Relaxed point defects in CaPbSn2O6 (Pmc21)

Each is one defect in a periodic cell, named by the atoms that it adds and removes. Nearby atoms may have rearranged, and its site needn't be the most stable one. Unless it was free, the lattice is the bulk crystal's, which may come from another functional.

Sn in place of one Ca atom (Ca7O48Pb8Sn17, charge +1, atomic moments summing to 0.9 μB), loosely relaxed in r2SCAN:
80
Lattice="0 11.2851 0 -8.0576 5.6425 -5.7057 -8.0576 5.6425 5.7057" pbc="T T T"
Ca -8.063 15.459 -5.417
Sn -7.999 9.798 -5.343
O -9.558 8.269 -4.092
O -6.559 8.266 -4.097
O -9.619 13.863 -4.056
O -6.501 13.851 -4.056
O -8.06 10.384 -3.14
O -8.054 16.031 -3.032
O -12.096 9.464 -2.841
Sn -10.054 9.858 -2.824
Sn -6.064 9.861 -2.812
O -12.096 15.142 -2.841
Sn -10.022 15.498 -2.826
Sn -6.091 15.495 -2.827
Ca -8.06 12.732 -2.569
Ca -8.058 7.066 -2.544
O -5.815 5.921 -1.699
O -10.281 11.554 -1.704
O -5.839 11.571 -1.721
O -10.291 17.203 -1.699
O -9.62 8.687 -1.2
O -6.509 8.687 -1.202
O -9.636 14.329 -1.187
O -6.492 14.328 -1.191
O -8.056 6.52 -0.161
O -8.059 12.142 -0.186
Pb -4.051 4.263 -0.072
Pb -12.05 15.543 -0.081
Sn -1.955 1.393 0.021
Sn -10.025 7.045 0.029
Sn -6.086 7.047 0.03
Sn -1.985 7.033 0.027
O -4.034 7.429 0.005
Pb -12.085 9.895 -0.043
Pb -4.016 9.909 -0.047
Sn -14.15 12.666 0.017
Sn -10.026 12.681 0.021
Sn -6.091 12.684 0.015
O -4.011 13.049 -0.048
O -12.098 13.062 -0.039
Sn -14.135 18.322 0.023
O -12.082 18.691 0.021
Ca -8.066 9.818 0.284
Ca -8.059 15.469 0.284
O -13.907 16.583 1.118
O -5.809 5.347 1.161
O -2.296 5.357 1.175
O -13.858 10.991 1.164
O -10.335 10.999 1.166
O -5.784 10.994 1.151
O -2.249 10.999 1.168
O -10.291 16.628 1.161
O -9.631 8.219 1.677
O -6.48 8.216 1.68
O -6.47 13.847 1.658
O -9.641 13.85 1.661
O -8.057 10.423 2.63
O -8.053 16.005 2.666
Pb -4.027 6.998 2.787
Pb -12.066 12.609 2.78
Pb -4.044 12.605 2.773
Pb -12.063 18.291 2.8
O -12.081 9.483 2.853
Sn -10.01 9.868 2.881
Sn -6.104 9.871 2.873
O -12.084 15.128 2.85
Sn -10.021 15.488 2.88
Sn -6.089 15.488 2.88
Ca -8.053 7.031 3.108
Ca -8.054 12.737 3.123
O -5.829 5.93 3.989
O -10.324 11.563 4.003
O -5.809 11.579 3.993
O -10.272 17.208 3.993
O -9.604 14.301 4.515
O -6.519 14.305 4.516
O -9.581 8.731 4.556
O -6.538 8.736 4.561
O -8.054 6.489 5.513
O -8.064 12.036 5.559

Sn in place of one Pb atom (Ca8O48Pb7Sn17, charge +2), loosely relaxed in r2SCAN:
80
Lattice="0 11.2851 0 -8.0576 5.6425 -5.7057 -8.0576 5.6425 5.7057" pbc="T T T"
Ca -8.093 9.828 -5.46
Ca -8.005 15.45 -5.447
O -9.622 8.223 -4.059
O -6.484 8.219 -4.065
O -9.57 13.877 -4.041
O -6.445 13.853 -4.038
O -8.041 10.441 -3.064
O -8.096 16.077 -3.08
Sn -10.025 9.886 -2.851
Sn -10.066 15.483 -2.861
O -12.09 9.547 -2.841
Sn -6.105 9.83 -2.844
Sn -6.104 15.532 -2.841
Ca -8.065 7.104 -2.557
Ca -8.094 12.769 -2.599
O -12.089 15.062 -2.624
O -4.033 9.387 -2.448
O -5.756 5.952 -1.664
O -10.254 11.579 -1.715
O -10.313 17.173 -1.71
O -5.483 11.333 -1.494
O -2.581 11.327 -1.49
O -9.661 8.682 -1.221
O -6.586 8.697 -1.214
O -9.594 14.338 -1.193
O -6.469 14.289 -1.24
Sn -4.029 10.103 -0.343
O -8.066 6.506 -0.175
O -7.978 12.113 -0.21
Pb -12.083 15.512 -0.159
Pb -4.034 4.286 -0.11
Pb -12.087 9.92 -0.067
O -12.085 13.024 -0.06
Sn -10.026 7.037 0.013
Sn -6.093 7.128 0.021
Sn -1.967 7.129 0.024
O -4.03 8.01 0.029
Sn -14.187 12.692 0
Sn -9.987 12.692 0.002
Sn -6.047 12.687 0.032
Sn -2.013 12.689 0.031
Sn -14.149 18.322 0.012
O -12.085 18.706 -0.023
O -4.028 13.14 0.09
Ca -8.027 15.472 0.246
Ca -8.12 9.802 0.259
O -5.501 10.834 1.027
O -2.554 10.833 1.029
O -5.769 5.409 1.128
O -2.3 5.419 1.135
O -13.921 11 1.13
O -10.263 11.013 1.143
O -13.758 16.689 1.251
O -10.419 16.702 1.266
O -9.636 13.87 1.641
O -9.661 8.226 1.657
O -6.543 8.232 1.662
O -6.49 13.858 1.651
O -8.017 10.431 2.624
O -8.074 16.082 2.643
Pb -12.092 18.347 2.638
Pb -12.082 12.587 2.691
Pb -4.029 6.974 2.827
O -12.089 9.578 2.785
Sn -6.05 9.841 2.843
Pb -4.03 12.705 2.844
Sn -10.013 9.89 2.866
Sn -10.013 15.476 2.865
Sn -6.094 15.528 2.857
Ca -8.015 7.127 3.102
Ca -8.051 12.742 3.151
O -5.866 5.947 3.984
O -5.809 11.543 3.988
O -10.35 11.596 4.036
O -9.652 8.648 4.464
O -6.525 8.699 4.512
O -9.542 14.346 4.499
O -6.465 14.328 4.489
O -8.142 6.475 5.491
O -8.054 12.15 5.533

Sn in place of one Pb atom (Ca8O48Pb7Sn17, charge +1, atomic moments summing to 0.9 μB), loosely relaxed in r2SCAN:
80
Lattice="0 11.2851 0 -8.0576 5.6425 -5.7057 -8.0576 5.6425 5.7057" pbc="T T T"
Ca -8.095 9.827 -5.45
Ca -8.038 15.465 -5.446
O -9.613 8.227 -4.051
O -6.489 8.231 -4.07
O -9.6 13.881 -4.052
O -6.472 13.857 -4.038
O -8.036 10.433 -3.056
O -8.09 16.067 -3.067
Sn -6.105 15.523 -2.852
O -12.09 9.548 -2.835
Sn -6.088 9.839 -2.83
Sn -10.022 9.881 -2.844
Sn -10.059 15.499 -2.849
O -12.09 15.079 -2.689
Ca -8.053 7.099 -2.556
O -4.033 9.398 -2.62
Ca -8.105 12.763 -2.6
O -5.791 5.93 -1.691
O -10.25 11.593 -1.732
O -10.318 17.183 -1.689
O -5.561 11.391 -1.528
O -2.502 11.383 -1.527
O -9.65 8.692 -1.207
O -6.58 8.671 -1.223
O -9.603 14.345 -1.194
O -6.472 14.308 -1.232
Sn -4.03 10.089 -0.268
O -8.068 6.502 -0.17
O -8.003 12.141 -0.212
Pb -4.035 4.289 -0.103
Pb -12.088 9.919 -0.053
O -12.085 13.03 -0.053
Pb -12.085 15.531 -0.138
Sn -2.002 1.414 0.026
Sn -10.027 7.046 0.02
Sn -6.088 7.095 0.015
Sn -1.973 7.094 0.017
O -4.028 7.695 -0.039
Sn -14.173 12.696 0.003
Sn -10.002 12.696 0.003
Sn -6.059 12.7 0.03
Sn -14.15 18.331 0.021
O -12.086 18.724 -0.006
O -4.028 13.154 0.084
Ca -8.09 9.818 0.262
Ca -8.031 15.47 0.258
O -5.79 5.378 1.131
O -2.273 5.378 1.133
O -5.601 10.937 1.105
O -2.45 10.935 1.106
O -13.927 10.993 1.118
O -10.249 10.996 1.122
O -13.763 16.696 1.243
O -10.408 16.7 1.248
O -9.629 13.878 1.635
O -9.639 8.221 1.662
O -6.516 8.238 1.652
O -6.502 13.868 1.657
O -8.025 10.422 2.638
Pb -12.084 12.607 2.734
O -8.08 16.076 2.654
Pb -12.088 18.291 2.688
Pb -4.027 6.98 2.804
O -12.09 9.569 2.768
Pb -4.03 12.69 2.829
Sn -10.013 9.88 2.853
Sn -6.058 9.858 2.856
Sn -10.03 15.483 2.879
Sn -6.098 15.524 2.864
Ca -8.011 7.123 3.104
Ca -8.064 12.739 3.153
O -5.865 5.957 3.973
O -10.317 11.57 4.012
O -5.803 11.552 4.013
O -9.647 8.663 4.47
O -6.516 8.705 4.513
O -9.541 14.313 4.484
O -6.473 14.338 4.503
O -8.117 6.501 5.491
O -8.053 12.145 5.54
